Relaxed structures: R-3m LaCuO2(01-12) on P63mc ZnS(10-10) [4H polytype]

2 cells of LaCuO2(01-12) on 1 of ZnS(10-10), with [2-1-10] along [1-210]; the film is strained by +2.6% and −0.9% in the plane and −1.2% along its normal. The learned potential PET-MAD placed the film on the substrate, for up to three pairs of terminations. DFT then relaxed up to 6 Å on each side of the interface, with the rest of the substrate held and the rest of the film rigid, and the same atoms of each slab alone.

The interface (12 Cu, 12 La, 24 O, 24 S and 24 Zn atoms), relaxed in r2SCAN+rVV10:
96
Lattice="3.7959 0 0 0 12.425 0 0 0 50.4" pbc="T T F"
S 3.791 0.62 7.092
Zn 3.795 2.664 7.772
S 1.896 9.954 8.223
Zn 1.893 12.233 8.153
S 1.896 3.836 8.318
Zn 1.893 6.008 8.897
Zn 3.795 9.543 9.367
S 3.792 7.029 9.475
S 1.897 0.694 10.469
Zn 1.897 2.979 10.602
S 3.795 3.869 11.612
S 3.795 10.081 11.646
Zn 3.795 12.41 11.621
Zn 0 6.196 11.684
S 1.898 6.989 12.726
Zn 1.898 9.319 12.726
S 0 0.776 13.822
Zn 0 3.107 13.822
S 1.898 3.886 14.918
Zn 1.898 6.209 14.918
S 1.898 10.098 14.918
Zn 1.898 12.422 14.918
S 0 6.989 16.014
Zn 0 9.319 16.014
S 1.898 0.776 17.109
Zn 1.898 3.107 17.109
S 0 3.886 18.205
Zn 0 6.209 18.205
S 0 10.098 18.205
Zn 0 12.422 18.205
S 1.898 6.989 19.301
Zn 1.898 9.319 19.301
S 0 0.776 20.397
Zn 0 3.107 20.397
Zn 1.899 6.139 21.446
S 1.898 3.833 21.541
S 1.899 10.145 21.464
Zn 1.898 0.066 21.558
Zn 0.001 9.278 22.432
S 0.001 6.968 22.467
S 1.899 0.768 23.802
Zn 1.899 3.143 23.81
Zn 0.001 6.055 24.622
S 0.002 10.111 24.67
Zn 0.001 0.126 24.968
S 0.001 3.792 24.959
Zn 1.9 8.933 25.044
S 1.899 6.862 25.649
O 0.002 12.35 26.896
Cu 0.003 1.556 27.708
La 1.902 4.755 27.907
La 1.9 11.046 27.866
O 0.004 6.04 28.177
Cu 0.003 7.829 28.177
O 0.003 9.66 28.279
O 0.004 3.174 28.451
O 1.901 10.931 30.173
O 1.902 4.677 30.332
Cu 1.901 0.183 30.832
La 0.004 3.296 30.838
La 0.003 9.472 30.83
Cu 1.901 6.403 30.883
O 1.901 8.134 31.43
O 1.902 1.845 31.471
O 0.004 3.34 33.279
O 0.004 9.553 33.279
La 1.9 1.952 33.892
Cu 0 5.054 33.892
La 1.9 8.164 33.892
Cu 0 11.267 33.892
O 0.001 0.558 34.504
O 0.001 6.771 34.504
O 1.902 2.096 36.329
O 1.902 8.308 36.329
La 0.002 0.707 36.943
Cu 1.898 3.81 36.943
La 0.002 6.92 36.943
Cu 1.898 10.022 36.943
O 1.899 5.526 37.555
O 1.899 11.739 37.555
O 0.004 0.741 39.369
O 0.004 6.954 39.369
Cu 0.002 2.446 39.955
La 1.899 5.582 39.994
Cu 0.002 8.659 39.955
La 1.899 11.794 39.994
O 0.003 4.148 40.575
O 0.003 10.361 40.575
O 1.904 5.574 42.408
O 1.904 11.786 42.408
Cu 1.9 1.106 42.863
La 0.002 4.068 42.931
Cu 1.9 7.319 42.863
La 0.002 10.28 42.931
O 1.901 2.828 43.355
O 1.901 9.041 43.355

The strained slab of R-3m LaCuO2(01-12) alone (12 Cu, 12 La and 24 O atoms), relaxed in r2SCAN+rVV10:
48
Lattice="3.7959 0 0 0 12.425 0 0 0 30.24" pbc="T T F"
O 0.002 6.005 7.142
O 0.001 12.218 7.142
Cu 0.002 1.507 7.641
La 1.899 4.763 7.607
Cu 0.002 7.72 7.641
La 1.898 10.976 7.607
O 0.002 3.25 8.088
O 0.002 9.463 8.088
O 1.9 4.678 9.96
O 1.9 10.89 9.96
La 0.002 3.234 10.531
La 0.001 9.446 10.531
Cu 1.9 0.161 10.565
Cu 1.901 6.374 10.565
O 1.9 1.858 11.15
O 1.9 8.071 11.15
O 0.003 3.31 12.979
O 0.003 9.523 12.979
La 1.899 1.922 13.593
Cu 3.795 5.024 13.593
La 1.899 8.134 13.593
Cu 3.795 11.237 13.593
O 0 0.528 14.205
O 0 6.741 14.205
O 1.901 2.066 16.03
O 1.901 8.278 16.03
La 0.001 0.677 16.644
Cu 1.897 3.78 16.644
La 0.001 6.89 16.644
Cu 1.897 9.992 16.644
O 1.898 5.496 17.255
O 1.898 11.709 17.255
O 0.003 0.711 19.069
O 0.003 6.924 19.069
Cu 0.001 2.416 19.656
La 1.898 5.552 19.695
Cu 0.001 8.629 19.656
La 1.898 11.764 19.695
O 0.002 4.118 20.276
O 0.002 10.33 20.276
O 1.903 5.544 22.109
O 1.903 11.756 22.109
Cu 1.899 1.076 22.564
La 0.001 4.038 22.631
Cu 1.899 7.289 22.564
La 0.001 10.25 22.631
O 1.9 2.798 23.056
O 1.9 9.011 23.056
